Relaxed structures: Fm-3m Al(111) on P2/c ScNbO4(110)

11 cells of Al(111) on 2 of ScNbO4(110), with [2-31] along [1-10]; the film is strained by +2.3% and −1.7% in the plane and +0.0% along its normal. The learned potential PET-MAD placed the film on the substrate, for up to three pairs of terminations. DFT then relaxed up to 6 Å on each side of the interface, with the rest of the substrate held and the rest of the film rigid, and the same atoms of each slab alone.

The interface (Al66Nb20O80Sc20), relaxed in r2SCAN+rVV10:
186
Lattice="-0.0962 7.4417 0 -10.1778 0 0 0 0 44.8" pbc="T T F"
O -6.346 0.839 6.536
O -1.257 0.839 6.536
O -5.863 4.289 6.592
O -0.774 4.289 6.592
Sc -6.095 6.288 7.172
Sc -1.007 6.288 7.172
Nb -6.355 2.581 7.268
Nb -1.267 2.581 7.268
O -8.081 2.981 7.66
O -2.992 2.981 7.66
O -9.42 6.882 7.769
O -4.331 6.882 7.769
O -5.469 2.303 8.908
O -0.38 2.303 8.908
O -7.075 5.982 8.902
O -1.986 5.982 8.902
Sc -8.775 3.164 9.535
Sc -3.687 3.164 9.535
Nb -8.751 6.907 9.484
Nb -3.662 6.907 9.484
O -7.917 1.176 9.734
O -2.828 1.176 9.734
O -9.678 4.988 9.77
O -4.59 4.988 9.77
O -7.025 3.673 10.608
O -1.936 3.673 10.608
O -5.284 7.287 10.559
O -0.195 7.287 10.559
Sc -6.198 1.618 10.828
Sc -1.109 1.618 10.828
Nb -6.206 5.343 10.836
Nb -1.117 5.343 10.836
O -7.813 6.351 11.343
O -2.724 6.351 11.343
O -9.569 2.643 11.463
O -4.48 2.643 11.463
O -5.443 5.283 12.548
O -0.355 5.283 12.548
O -7.155 1.581 12.643
O -2.066 1.581 12.643
Nb -8.761 2.604 13.158
Nb -3.672 2.604 13.158
Sc -8.809 6.321 13.161
Sc -3.72 6.321 13.161
O -9.7 0.673 13.414
O -4.611 0.673 13.414
O -7.988 4.303 13.38
O -2.899 4.303 13.38
O -5.278 2.946 14.251
O -0.19 2.946 14.251
O -7.086 6.758 14.285
O -1.998 6.758 14.285
Nb -6.217 1.015 14.508
Nb -1.128 1.015 14.508
Sc -6.265 4.74 14.504
Sc -1.176 4.74 14.504
O -7.823 2.038 15.022
O -2.734 2.038 15.022
O -9.631 5.778 15.117
O -4.542 5.778 15.117
O -5.443 0.959 16.22
O -0.354 0.959 16.22
O -7.251 4.699 16.315
O -2.163 4.699 16.315
Sc -8.809 1.997 16.833
Sc -3.72 1.997 16.833
Nb -8.857 5.722 16.829
Nb -3.769 5.722 16.829
O -9.796 3.791 17.086
O -4.707 3.791 17.086
O -8.084 7.421 17.052
O -2.995 7.421 17.052
O -5.375 6.064 17.922
O -0.286 6.064 17.922
O -7.086 2.433 17.956
O -1.998 2.433 17.956
Sc -6.265 0.416 18.176
Sc -1.176 0.416 18.176
Nb -6.313 4.132 18.179
Nb -1.224 4.132 18.179
O -7.919 5.156 18.694
O -2.83 5.156 18.694
O -9.631 1.454 18.788
O -4.542 1.454 18.788
O -5.554 4.101 19.904
O -0.437 4.082 19.884
O -7.253 0.372 19.991
O -2.178 0.381 19.97
Nb -8.855 1.4 20.506
Nb -3.772 1.4 20.491
Sc -8.895 5.109 20.512
Sc -3.825 5.163 20.493
O -3.035 3.123 20.703
O -4.823 6.931 20.733
O -8.052 3.079 20.796
O -9.886 6.895 20.75
O -5.363 1.755 21.611
O -0.29 1.751 21.569
O -7.248 5.524 21.718
O -2.143 5.565 21.655
Sc -1.301 3.522 21.774
Sc -6.269 3.566 21.876
Nb -6.424 7.231 21.857
Nb -1.306 7.257 21.863
O -7.954 0.784 22.404
O -2.813 0.887 22.367
O -9.795 4.52 22.433
O -4.656 4.716 22.448
O -0.542 7.21 23.516
O -5.707 7.29 23.541
O -2.066 3.628 23.662
O -7.085 3.539 23.844
Sc -3.964 0.845 24.017
Nb -8.873 4.189 24.018
Nb -3.594 4.521 24.03
Sc -8.901 0.475 24.181
O -4.657 2.778 24.259
O -9.457 2.434 24.623
O -3.269 6.381 24.611
O -8.475 5.942 24.701
Al -6.092 3.123 25.367
Al -3.011 6.646 26.434
Al -9.467 2.667 26.472
Al -8.507 5.545 26.54
Al -7.383 0.876 26.81
Al -2.027 1.942 26.755
Al -1.074 4.704 26.75
Al -5.782 5.92 26.762
Al -4.699 1.257 26.946
Al -3.861 4.017 26.882
Al -0.288 7.41 26.891
Al -8.155 3.756 28.853
Al -0.719 3.105 29.003
Al -10.001 5.783 29.038
Al -7.3 6.476 29.025
Al -1.677 0.387 29.081
Al -9.054 1.096 29.059
Al -6.285 1.743 29.121
Al -3.506 2.416 29.088
Al -5.435 4.437 29.061
Al -2.623 5.14 29.054
Al -4.486 7.115 29.068
Al -5.974 0.145 31.332
Al -3.207 0.822 31.332
Al -0.44 1.498 31.332
Al -7.851 2.175 31.332
Al -5.084 2.851 31.332
Al -2.317 3.528 31.332
Al -9.728 4.204 31.332
Al -6.961 4.881 31.332
Al -4.194 5.558 31.332
Al -1.427 6.234 31.332
Al -8.837 6.91 31.332
Al -7.522 0.596 33.629
Al -4.755 1.273 33.629
Al -1.988 1.949 33.629
Al -9.399 2.626 33.629
Al -6.632 3.302 33.629
Al -3.865 3.979 33.629
Al -1.098 4.655 33.629
Al -8.509 5.332 33.629
Al -5.742 6.008 33.629
Al -2.974 6.685 33.629
Al -0.207 7.361 33.629
Al -1.682 0.357 35.921
Al -9.092 1.034 35.921
Al -6.325 1.71 35.921
Al -3.558 2.387 35.921
Al -0.791 3.063 35.921
Al -8.202 3.74 35.921
Al -5.435 4.417 35.921
Al -2.668 5.093 35.921
Al -10.079 5.769 35.921
Al -7.312 6.446 35.921
Al -4.545 7.122 35.921
Al -6.004 0.13 38.237
Al -3.237 0.806 38.237
Al -0.47 1.483 38.237
Al -7.881 2.159 38.237
Al -5.114 2.836 38.237
Al -2.347 3.512 38.237
Al -9.758 4.189 38.237
Al -6.99 4.865 38.237
Al -4.223 5.542 38.237
Al -1.457 6.218 38.237
Al -8.867 6.895 38.237

The strained slab of Fm-3m Al(111) alone (Al66), relaxed in r2SCAN+rVV10:
66
Lattice="-0.0962 7.4417 0 -10.1778 0 0 0 0 25.6" pbc="T T F"
Al -0.131 0.012 7.072
Al -7.542 0.689 7.072
Al -4.775 1.365 7.072
Al -2.008 2.042 7.072
Al -9.418 2.719 7.072
Al -6.651 3.395 7.072
Al -3.884 4.072 7.072
Al -1.117 4.748 7.072
Al -8.528 5.425 7.072
Al -5.761 6.101 7.072
Al -2.994 6.778 7.072
Al -1.696 0.422 9.383
Al -9.106 1.099 9.383
Al -6.339 1.776 9.383
Al -3.572 2.452 9.383
Al -0.805 3.129 9.383
Al -8.216 3.805 9.383
Al -5.449 4.482 9.383
Al -2.682 5.158 9.383
Al -10.093 5.835 9.383
Al -7.326 6.511 9.383
Al -4.559 7.188 9.383
Al -6.02 0.195 11.651
Al -3.253 0.871 11.651
Al -0.486 1.548 11.651
Al -7.897 2.224 11.651
Al -5.13 2.901 11.651
Al -2.363 3.577 11.651
Al -9.774 4.254 11.651
Al -7.007 4.93 11.651
Al -4.24 5.607 11.651
Al -1.473 6.283 11.651
Al -8.884 6.96 11.651
Al -7.568 0.646 13.948
Al -4.801 1.322 13.948
Al -2.034 1.999 13.948
Al -9.445 2.675 13.948
Al -6.678 3.352 13.948
Al -3.911 4.028 13.948
Al -1.144 4.705 13.948
Al -8.555 5.381 13.948
Al -5.788 6.058 13.948
Al -3.021 6.734 13.948
Al -0.254 7.411 13.948
Al -1.728 0.407 16.24
Al -9.139 1.083 16.24
Al -6.372 1.76 16.24
Al -3.605 2.436 16.24
Al -0.838 3.113 16.24
Al -8.248 3.789 16.24
Al -5.481 4.466 16.24
Al -2.714 5.142 16.24
Al -10.125 5.819 16.24
Al -7.358 6.495 16.24
Al -4.591 7.172 16.24
Al -6.05 0.179 18.556
Al -3.283 0.856 18.556
Al -0.516 1.532 18.556
Al -7.927 2.209 18.556
Al -5.16 2.885 18.556
Al -2.393 3.562 18.556
Al -9.804 4.238 18.556
Al -7.037 4.915 18.556
Al -4.27 5.591 18.556
Al -1.503 6.268 18.556
Al -8.913 6.944 18.556
